Relaxed point defects in Ta5B6 (Cmmm)

Each is one defect in a periodic cell, named by the atoms that it adds and removes. Nearby atoms may have rearranged, and its site needn't be the most stable one. Unless it was free, the lattice is the bulk crystal's, which may come from another functional.

Sn in place of one Ta atom (B54SnTa44), relaxed in r2SCAN:
99
Lattice="9.4261 0 0 0 0 -9.8632 -4.7131 11.3283 0" pbc="T T T"
Ta 3.142 -0.001 -9.861
Ta 6.284 -0.001 -9.861
Ta 4.713 2.59 -9.858
B 1.573 0.882 -8.219
B 4.713 0.896 -8.219
B 7.853 0.882 -8.219
B 0 1.732 -8.219
B 3.139 1.864 -8.219
B 6.287 1.864 -8.219
Sn 0 4.324 -8.219
Ta 3.12 4.408 -8.219
Ta 6.306 4.408 -8.219
Ta -1.561 6.915 -8.219
Ta 1.561 6.915 -8.219
Ta 4.713 6.919 -8.219
B -1.567 9.454 -8.219
B 1.567 9.454 -8.219
B 4.713 9.452 -8.219
B -3.138 10.419 -8.219
B 0 10.427 -8.219
B 3.138 10.419 -8.219
Ta 3.142 -0.001 -6.578
Ta 6.284 -0.001 -6.578
Ta 1.57 2.576 -6.567
Ta 4.713 2.59 -6.581
Ta 7.857 2.576 -6.567
B 4.713 5.138 -6.575
B 3.147 6.195 -6.569
B 6.279 6.195 -6.569
Ta -3.139 8.732 -6.575
Ta 0 8.742 -6.567
Ta 3.139 8.732 -6.575
Ta 4.713 11.311 -6.575
B -1.6 5.178 -6.519
B 1.6 5.178 -6.519
B 0 6.24 -6.536
B 1.57 0.895 -4.933
B 4.713 0.903 -4.933
B 7.856 0.895 -4.933
B 0 1.867 -4.92
B 3.139 1.875 -4.94
B 6.287 1.875 -4.94
Ta 0 4.404 -4.901
Ta 3.146 4.404 -4.928
Ta 6.28 4.404 -4.928
Ta -1.575 6.938 -4.921
Ta 1.575 6.938 -4.921
Ta 4.713 6.928 -4.926
B -1.572 9.466 -4.931
B 1.572 9.466 -4.931
B 4.713 9.453 -4.935
B -3.141 10.432 -4.93
B 0 10.439 -4.934
B 3.141 10.432 -4.93
Ta 3.143 0.008 -3.288
Ta 6.283 0.008 -3.288
Ta 1.575 2.587 -3.288
Ta 4.713 2.593 -3.288
Ta 7.851 2.587 -3.288
B -1.577 5.141 -3.288
B 1.577 5.141 -3.288
B 4.713 5.139 -3.288
B 0 6.205 -3.288
B 3.148 6.188 -3.288
B 6.278 6.188 -3.288
Ta -3.143 8.74 -3.288
Ta 3.143 8.74 -3.288
Ta 0 8.75 -3.288
Ta 4.713 11.321 -3.288
B 0 1.867 -1.655
Ta 0 4.404 -1.674
Ta -1.575 6.938 -1.655
Ta 1.575 6.938 -1.655
B 1.57 0.895 -1.643
B 4.713 0.903 -1.642
B 7.856 0.895 -1.643
B 3.139 1.875 -1.635
B 6.287 1.875 -1.635
Ta 3.146 4.404 -1.648
Ta 6.28 4.404 -1.648
Ta 4.713 6.928 -1.649
B -1.572 9.466 -1.644
B 1.572 9.466 -1.644
B 4.713 9.453 -1.641
B -3.141 10.432 -1.646
B 0 10.439 -1.641
B 3.141 10.432 -1.646
B -1.6 5.178 -0.057
B 1.6 5.178 -0.057
Ta 1.57 2.576 -0.009
Ta 7.857 2.576 -0.009
B 4.713 5.138 0
B 0 6.24 -0.04
B 3.147 6.195 -0.006
B 6.279 6.195 -0.006
Ta -3.139 8.732 0
Ta 0 8.742 -0.009
Ta 3.139 8.732 0
Ta 4.713 11.311 -0.001

Sn in place of one B atom (B53SnTa45), relaxed in r2SCAN:
99
Lattice="9.4261 0 0 0 0 -9.8632 -4.7131 11.3283 0" pbc="T T T"
B 1.57 0.893 -8.216
B 4.713 0.904 -8.214
B 7.856 0.893 -8.216
B 0 1.854 -8.22
B 3.141 1.869 -8.216
B 6.285 1.869 -8.216
Ta 3.161 4.386 -8.191
Ta 6.265 4.386 -8.191
Ta 4.713 6.922 -8.209
B -1.582 9.479 -8.207
B 1.582 9.479 -8.207
B 4.713 9.467 -8.221
B -3.145 10.439 -8.218
B 3.145 10.439 -8.218
B 0 10.46 -8.196
Ta 0 4.328 -8.124
Ta -1.678 6.98 -8.062
Ta 1.678 6.98 -8.062
Ta 0 0.007 -6.575
Ta 3.14 0.005 -6.569
Ta 6.286 0.005 -6.569
Ta 1.575 2.579 -6.566
Ta 4.713 2.577 -6.568
Ta 7.852 2.579 -6.566
B -1.584 5.131 -6.555
B 1.584 5.131 -6.555
B 4.713 5.14 -6.553
B 0 6.192 -6.554
Ta -3.155 8.756 -6.562
Ta 0 8.756 -6.563
Ta 3.155 8.756 -6.562
B 3.175 6.166 -6.537
B 6.251 6.166 -6.537
B 1.571 0.894 -4.932
B 4.713 0.892 -4.932
B 7.855 0.894 -4.932
B 0 1.861 -4.932
B 3.144 1.863 -4.932
B 6.282 1.863 -4.932
Ta 0 4.405 -4.932
Ta 3.147 4.384 -4.932
Ta 6.279 4.384 -4.932
Ta -1.578 6.927 -4.932
Ta 1.578 6.927 -4.932
Ta 4.713 6.938 -4.932
B -1.575 9.477 -4.932
B 1.575 9.477 -4.932
B 4.713 9.478 -4.932
B -3.143 10.447 -4.932
B 0 10.443 -4.932
B 3.143 10.447 -4.932
Ta 0 0.007 -3.289
Ta 3.14 0.005 -3.294
Ta 6.286 0.005 -3.294
Ta 1.575 2.579 -3.297
Ta 4.713 2.577 -3.295
Ta 7.852 2.579 -3.297
B -1.584 5.131 -3.309
B 1.584 5.131 -3.309
B 4.713 5.14 -3.311
B 0 6.192 -3.309
B 3.175 6.166 -3.326
B 6.251 6.166 -3.326
Ta -3.155 8.756 -3.301
Ta 0 8.756 -3.3
Ta 3.155 8.756 -3.301
Ta -1.678 6.98 -1.801
Ta 1.678 6.98 -1.801
Ta 0 4.328 -1.739
Ta 3.161 4.386 -1.672
Ta 6.265 4.386 -1.672
Ta 4.713 6.922 -1.654
B -1.582 9.479 -1.656
B 1.582 9.479 -1.656
B 0 10.46 -1.668
B 1.57 0.893 -1.647
B 4.713 0.904 -1.649
B 7.856 0.893 -1.647
B 0 1.854 -1.644
B 3.141 1.869 -1.647
B 6.285 1.869 -1.647
B 4.713 9.467 -1.642
B -3.145 10.439 -1.645
B 3.145 10.439 -1.645
Ta 3.134 0.016 0
Ta 6.292 0.016 0
Ta 1.573 2.57 0
Ta 4.713 2.587 0
Ta 7.853 2.57 0
B -1.738 4.959 0
B 1.738 4.959 0
B 4.713 5.14 0
B 3.156 6.17 0
B 6.27 6.17 0
Sn 0 6.3 0
Ta -3.141 8.74 0
Ta 3.141 8.74 0
Ta 0 8.891 0
Ta 4.713 11.323 0
